Relaxed structures: Ni7GaP2

Films of Ni7GaP2 with (100) faces were cut to different thicknesses. Each has the bulk's composition, and bare surfaces. Indices refer to the conventional cell of the ordered crystal (I4/mmm). The in-plane lattice was held at the bulk's, and all atoms relaxed.

Ni7GaP2 (I4/mmm), relaxed in r2SCAN+rVV10:
{"group": "I4/mmm", "cell": {"a": 3.596, "c": 17.484}, "sites": [["Ga", "2b", 0, 0, 0.5], ["Ni", "2a", 0, 0, 0], ["Ni", "4d", 0, 0.5, 0.25], ["Ni", "8g", 0, 0.5, 0.1006], ["P", "4e", 0, 0, 0.172]]}

The (100) surface of Ni7GaP2 (I4/mmm), 3.6 Å film, relaxed in r2SCAN:
20
Lattice="17.5386 0 0 0 3.6062 0 0 0 14.7995" pbc="T T F"
Ga 0 1.803 6.347
Ni 1.584 0 6.432
Ni 15.955 0 6.432
P 5.838 1.803 6.649
Ni 8.769 1.803 6.626
P 11.701 1.803 6.649
Ni 4.619 0 6.658
Ni 7.077 0 6.653
Ni 10.461 0 6.653
Ni 12.919 0 6.658
Ni 1.692 1.803 8.146
Ni 4.15 1.803 8.142
Ni 13.388 1.803 8.142
Ni 15.847 1.803 8.146
Ni 0 0 8.173
P 2.932 0 8.15
P 14.607 0 8.15
Ni 7.186 1.803 8.367
Ni 10.353 1.803 8.367
Ga 8.769 0 8.453

The (100) surface of Ni7GaP2 (I4/mmm), 3.6 Å film, relaxed in PBEsol:
20
Lattice="17.4665 0 0 0 3.5991 0 0 0 14.7995" pbc="T T F"
Ga 0 1.8 6.379
Ni 1.612 0 6.456
Ni 15.854 0 6.456
Ni 4.574 0 6.644
Ni 7.033 0 6.634
Ni 10.434 0 6.634
Ni 12.893 0 6.644
P 5.797 1.8 6.616
Ni 8.733 1.8 6.62
P 11.67 1.8 6.616
Ni 0 0 8.179
P 2.936 0 8.184
P 14.53 0 8.184
Ni 1.7 1.8 8.166
Ni 4.159 1.8 8.155
Ni 13.307 1.8 8.155
Ni 15.766 1.8 8.166
Ni 7.121 1.8 8.343
Ni 10.346 1.8 8.343
Ga 8.733 0 8.421

The (100) surface of Ni7GaP2 (I4/mmm), 3.6 Å film, relaxed in r2SCAN+rVV10:
20
Lattice="17.4844 0 0 0 3.5959 0 0 0 14.7995" pbc="T T F"
Ni 1.599 0 6.447
Ni 15.885 0 6.447
Ga 0 1.798 6.367
Ni 4.586 0 6.648
Ni 7.048 0 6.64
Ni 10.436 0 6.64
Ni 12.898 0 6.648
P 5.81 1.798 6.625
Ni 8.742 1.798 6.623
P 11.674 1.798 6.625
Ni 0 0 8.176
P 2.932 0 8.175
P 14.552 0 8.175
Ni 1.694 1.798 8.16
Ni 4.156 1.798 8.151
Ni 13.329 1.798 8.151
Ni 15.791 1.798 8.16
Ga 8.742 0 8.433
Ni 7.143 1.798 8.353
Ni 10.341 1.798 8.353

The (100) surface of Ni7GaP2 (I4/mmm), 5.4 Å film, relaxed in r2SCAN:
30
Lattice="17.5386 0 0 0 3.6062 0 0 0 16.599" pbc="T T F"
P 5.792 1.803 6.435
P 11.747 1.803 6.435
Ni 6.986 0 6.546
Ni 10.553 0 6.546
Ni 1.695 0 6.62
Ni 4.525 0 6.621
Ni 13.013 0 6.621
Ni 15.843 0 6.62
Ga 0 1.803 6.553
Ni 8.769 1.803 6.654
Ni 0 0 8.3
P 3.079 0 8.3
Ga 8.769 0 8.3
P 14.46 0 8.3
Ni 1.811 1.803 8.3
Ni 4.4 1.803 8.3
Ni 6.955 1.803 8.3
Ni 10.583 1.803 8.3
Ni 13.139 1.803 8.3
Ni 15.728 1.803 8.3
Ni 8.769 1.803 9.945
Ni 1.695 0 9.979
Ni 4.525 0 9.978
Ni 13.013 0 9.978
Ni 15.843 0 9.979
Ga 0 1.803 10.046
Ni 6.986 0 10.053
Ni 10.553 0 10.053
P 5.792 1.803 10.164
P 11.747 1.803 10.164

The (100) surface of Ni7GaP2 (I4/mmm), 5.4 Å film, relaxed in PBEsol:
30
Lattice="17.4665 0 0 0 3.5991 0 0 0 16.599" pbc="T T F"
P 5.769 1.8 6.435
P 11.697 1.8 6.435
Ni 6.965 0 6.548
Ni 10.502 0 6.548
Ni 1.7 0 6.617
Ni 4.505 0 6.62
Ni 12.961 0 6.62
Ni 15.766 0 6.617
Ga 0 1.8 6.556
Ni 8.733 1.8 6.648
Ni 0 0 8.3
P 3.071 0 8.3
Ga 8.733 0 8.3
P 14.396 0 8.3
Ni 1.808 1.8 8.3
Ni 4.388 1.8 8.3
Ni 6.924 1.8 8.3
Ni 10.542 1.8 8.3
Ni 13.078 1.8 8.3
Ni 15.659 1.8 8.3
Ni 1.7 0 9.982
Ni 4.505 0 9.979
Ni 12.961 0 9.979
Ni 15.766 0 9.982
Ga 0 1.8 10.043
Ni 8.733 1.8 9.951
Ni 6.965 0 10.051
Ni 10.502 0 10.051
P 5.769 1.8 10.164
P 11.697 1.8 10.164

The (100) surface of Ni7GaP2 (I4/mmm), 5.4 Å film, relaxed in r2SCAN+rVV10:
30
Lattice="17.4844 0 0 0 3.5959 0 0 0 16.599" pbc="T T F"
P 5.775 1.798 6.433
P 11.709 1.798 6.433
Ni 6.97 0 6.547
Ni 10.514 0 6.547
Ni 1.694 0 6.618
Ni 4.508 0 6.619
Ni 12.976 0 6.619
Ni 15.79 0 6.618
Ga 0 1.798 6.553
Ni 8.742 1.798 6.651
Ni 0 0 8.3
P 3.07 0 8.3
Ga 8.742 0 8.3
P 14.415 0 8.3
Ni 1.802 1.798 8.3
Ni 4.389 1.798 8.3
Ni 6.934 1.798 8.3
Ni 10.55 1.798 8.3
Ni 13.095 1.798 8.3
Ni 15.682 1.798 8.3
Ni 8.742 1.798 9.948
Ni 1.694 0 9.981
Ni 4.508 0 9.98
Ni 12.976 0 9.98
Ni 15.79 0 9.981
Ga 0 1.798 10.046
Ni 6.97 0 10.052
Ni 10.514 0 10.052
P 5.775 1.798 10.166
P 11.709 1.798 10.166

The (100) surface of Ni7GaP2 (I4/mmm), 7.2 Å film, relaxed in r2SCAN:
40
Lattice="17.5386 0 0 0 3.6062 0 0 0 18.3985" pbc="T T F"
Ni 1.625 0 6.547
Ni 15.913 0 6.547
Ga 0 1.803 6.519
P 5.906 1.803 6.464
P 11.633 1.803 6.464
Ni 4.65 0 6.623
Ni 7.087 0 6.592
Ni 10.451 0 6.592
Ni 12.888 0 6.623
Ni 8.769 1.803 6.786
P 3.088 0 8.15
P 14.451 0 8.15
Ni 1.822 1.803 8.241
Ni 15.716 1.803 8.241
Ni 0 0 8.311
Ni 4.418 1.803 8.305
Ni 13.121 1.803 8.305
Ga 8.769 0 8.406
Ni 6.935 1.803 8.417
Ni 10.603 1.803 8.417
Ni 1.834 0 9.982
Ni 15.705 0 9.982
Ga 0 1.803 9.992
Ni 4.351 0 10.093
Ni 13.187 0 10.093
Ni 8.769 1.803 10.087
Ni 6.947 0 10.158
Ni 10.592 0 10.158
P 5.681 1.803 10.248
P 11.857 1.803 10.248
Ni 0 0 11.612
Ni 1.682 1.803 11.806
Ni 4.119 1.803 11.775
Ni 13.42 1.803 11.775
Ni 15.857 1.803 11.806
P 2.864 0 11.934
Ga 8.769 0 11.88
P 14.675 0 11.934
Ni 7.144 1.803 11.852
Ni 10.395 1.803 11.852

The (100) surface of Ni7GaP2 (I4/mmm), 7.2 Å film, relaxed in PBEsol:
40
Lattice="17.4665 0 0 0 3.5991 0 0 0 18.3985" pbc="T T F"
Ni 1.636 0 6.548
Ni 15.831 0 6.548
Ga 0 1.8 6.528
P 5.873 1.8 6.465
P 11.593 1.8 6.465
Ni 4.618 0 6.62
Ni 7.055 0 6.595
Ni 10.412 0 6.595
Ni 12.849 0 6.62
Ni 8.733 1.8 6.777
P 3.077 0 8.163
P 14.389 0 8.163
Ni 1.815 1.8 8.246
Ni 15.651 1.8 8.246
Ni 0 0 8.312
Ni 4.402 1.8 8.306
Ni 13.065 1.8 8.306
Ga 8.733 0 8.404
Ni 6.905 1.8 8.412
Ni 10.561 1.8 8.412
Ni 1.828 0 9.986
Ni 15.639 0 9.986
Ga 0 1.8 9.994
Ni 4.332 0 10.093
Ni 13.135 0 10.093
Ni 8.733 1.8 10.087
Ni 6.918 0 10.153
Ni 10.548 0 10.153
P 5.656 1.8 10.236
P 11.811 1.8 10.236
Ni 0 0 11.621
Ni 1.679 1.8 11.803
Ni 4.115 1.8 11.779
Ni 13.351 1.8 11.779
Ni 15.788 1.8 11.803
P 2.86 0 11.934
Ga 8.733 0 11.871
P 14.607 0 11.934
Ni 7.098 1.8 11.85
Ni 10.369 1.8 11.85

The (100) surface of Ni7GaP2 (I4/mmm), 7.2 Å film, relaxed in r2SCAN+rVV10:
40
Lattice="17.4844 0 0 0 3.5959 0 0 0 18.3985" pbc="T T F"
Ni 1.628 0 6.547
Ni 15.856 0 6.547
Ga 0 1.798 6.521
P 5.883 1.798 6.463
P 11.602 1.798 6.463
Ni 4.626 0 6.622
Ni 7.065 0 6.597
Ni 10.419 0 6.597
Ni 12.858 0 6.622
Ni 8.742 1.798 6.782
P 3.076 0 8.158
P 14.408 0 8.158
Ni 1.812 1.798 8.245
Ni 15.672 1.798 8.245
Ni 0 0 8.311
Ni 4.405 1.798 8.307
Ni 13.079 1.798 8.307
Ga 8.742 0 8.407
Ni 6.917 1.798 8.414
Ni 10.567 1.798 8.414
Ni 1.825 0 9.985
Ni 15.659 0 9.985
Ga 0 1.798 9.991
Ni 4.337 0 10.092
Ni 13.148 0 10.092
Ni 8.742 1.798 10.088
Ni 6.93 0 10.153
Ni 10.554 0 10.153
P 5.666 1.798 10.241
P 11.819 1.798 10.241
Ni 0 0 11.617
Ni 1.677 1.798 11.801
Ni 4.116 1.798 11.776
Ni 13.368 1.798 11.776
Ni 15.807 1.798 11.801
P 2.859 0 11.936
Ga 8.742 0 11.877
P 14.625 0 11.936
Ni 7.114 1.798 11.851
Ni 10.371 1.798 11.851
